Relaxed crystal structures

Pt3ZnSi5 (C2/c), relaxed in r2SCAN:
{"group": "C2/c", "cell": {"a": 12.996, "b": 5.771, "c": 8.075, "beta": 108.58}, "sites": [["Pt", "4a", 0, 0, 0], ["Pt", "8f", 0.1737, 0.4852, 0.3376], ["Zn", "4e", 0, 0.7296, 0.25], ["Si", "4e", 0, 0.2495, 0.25], ["Si", "8f", 0.1623, 0.2525, 0.5876], ["Si", "8f", 0.1651, 0.2459, 0.0775]]}

Zr5ZnGe3 (P63/mcm), relaxed in LDA:
{"group": "P6_3/mcm", "cell": {"a": 8.155, "c": 5.591}, "sites": [["Zr", "4d", "1/3", "2/3", 0], ["Zr", "6g", 0.2771, 0, 0.25], ["Ge", "6g", 0.6208, 0, 0.25], ["Zn", "2b", 0, 0, 0]]}

Y5ZnSn3 (P63/mcm), relaxed in r2SCAN:
{"group": "P6_3/mcm", "cell": {"a": 9.135, "c": 6.609}, "sites": [["Y", "4d", "1/3", "2/3", 0], ["Y", "6g", 0.264, 0, 0.25], ["Sn", "6g", 0.6161, 0, 0.25], ["Zn", "2b", 0, 0, 0]]}

Nb5ZnGa3 (P63/mcm), relaxed in r2SCAN:
{"group": "P6_3/mcm", "cell": {"a": 7.938, "c": 5.419}, "sites": [["Nb", "4d", "1/3", "2/3", 0], ["Nb", "6g", 0.2811, 0, 0.25], ["Ga", "6g", 0.6202, 0, 0.25], ["Zn", "2b", 0, 0, 0]]}

Mo3ZnSi5 (C2), relaxed in r2SCAN:
{"group": "C2", "cell": {"a": 4.665, "b": 8.082, "c": 6.477, "beta": 90.58}, "sites": [["Mo", "2a", 0, 0.5, 0], ["Mo", "4c", 0.2446, 0.2497, 0.3442], ["Zn", "2a", 0, 0.8334, 0], ["Si", "2a", 0, 0.1658, 0], ["Si", "4c", 0.2379, 0.922, 0.3308], ["Si", "4c", 0.7573, 0.0793, 0.3281]]}

Mo3ZnSi5 (P3221), relaxed in r2SCAN:
{"group": "P3_221", "cell": {"a": 8.073, "c": 6.485}, "sites": [["Mo", "3a", 0.1597, 0, "2/3"], ["Mo", "6c", 0.5015, 0.1631, 0.0114], ["Zn", "3a", 0.4988, 0, "2/3"], ["Si", "3a", 0.8226, 0, "2/3"], ["Si", "6c", 0.827, 0.1624, 0.0029], ["Si", "6c", 0.5083, 0.8351, -0.009]]}

Mo3ZnSi5 (P6122), relaxed in r2SCAN:
{"group": "P6_122", "cell": {"a": 8.07, "c": 12.98}, "sites": [["Mo", "6a", 0.5012, 0, 0], ["Mo", "12c", 0.8195, 0.6565, 0.0055], ["Zn", "6a", 0.1635, 0, 0], ["Si", "6a", 0.8466, 0, 0], ["Si", "12c", 0.4897, 0.6656, 0.0009], ["Si", "12c", 0.1667, 0.6736, 0.0004]]}

Ta3ZnSi5 (C2), relaxed in LDA:
{"group": "C2", "cell": {"a": 4.743, "b": 8.225, "c": 6.579, "beta": 90.32}, "sites": [["Ta", "2a", 0, 0.5, 0], ["Ta", "4c", 0.2356, 0.2608, 0.341], ["Zn", "2a", 0, 0.8385, 0], ["Si", "2a", 0, 0.1687, 0], ["Si", "4c", 0.2308, 0.931, 0.3304], ["Si", "4c", 0.7506, 0.0893, 0.3293]]}

Mo3ZnSi5 (I4mm), relaxed in r2SCAN:
{"group": "I4mm", "cell": {"a": 3.187, "c": 24.225}, "sites": [["Mo", "2a", 0, 0, 0], ["Mo", "2a", 0, 0, 0.678], ["Mo", "2a", 0, 0, 0.3391], ["Zn", "2a", 0, 0, 0.5635], ["Si", "2a", 0, 0, 0.1193], ["Si", "2a", 0, 0, 0.2298], ["Si", "2a", 0, 0, 0.7853], ["Si", "2a", 0, 0, 0.8939], ["Si", "2a", 0, 0, 0.4502]]}

Mo3ZnSi5 (Fdd2), relaxed in r2SCAN:
{"group": "Fdd2", "cell": {"a": 25.696, "b": 4.651, "c": 8.211}, "sites": [["Mo", "8a", 0, 0, 0], ["Mo", "16b", 0.0863, 0.7431, 0.2431], ["Zn", "8a", 0, 0, 0.335], ["Si", "8a", 0, 0, 0.6604], ["Si", "16b", 0.0821, 0.7444, 0.5874], ["Si", "16b", 0.0827, 0.7505, 0.9014]]}

Ru3ZnAl5 (Fdd2), relaxed in r2SCAN:
{"group": "Fdd2", "cell": {"a": 8.874, "b": 13.962, "c": 7.966}, "sites": [["Ru", "8a", 0, 0, 0], ["Ru", "16b", 0.005, 0.3304, 0.0046], ["Zn", "8a", 0, 0, 0.3326], ["Al", "8a", 0, 0, 0.6684], ["Al", "16b", 0.0023, 0.3345, 0.3328], ["Al", "16b", 0.0055, 0.3347, 0.6783]]}

Zr5ZnSn3 (Cmcm), relaxed in r2SCAN:
{"group": "Cmcm", "cell": {"a": 15.306, "b": 8.607, "c": 5.923}, "sites": [["Zr", "8e", 0.3374, 0, 0], ["Zr", "4c", 0, 0.3011, 0.25], ["Zr", "8g", 0.1391, 0.8594, 0.25], ["Sn", "4a", 0, 0, 0], ["Sn", "8g", 0.3074, 0.6923, 0.25], ["Zn", "4c", 0, 0.6232, 0.25]]}

Zr5ZnSn3 (Pnma), relaxed in r2SCAN:
{"group": "Pnma", "cell": {"a": 7.37, "b": 14.187, "c": 7.599}, "sites": [["Zr", "4c", 0.3218, 0.25, 0.006], ["Zr", "8d", 0.1448, 0.1338, 0.3251], ["Zr", "8d", 0.9907, 0.095, 0.8216], ["Zn", "4c", 0.9522, 0.25, 0.1067], ["Sn", "4c", 0.1955, 0.25, 0.6462], ["Sn", "8d", 0.1922, 0.9632, 0.536]]}
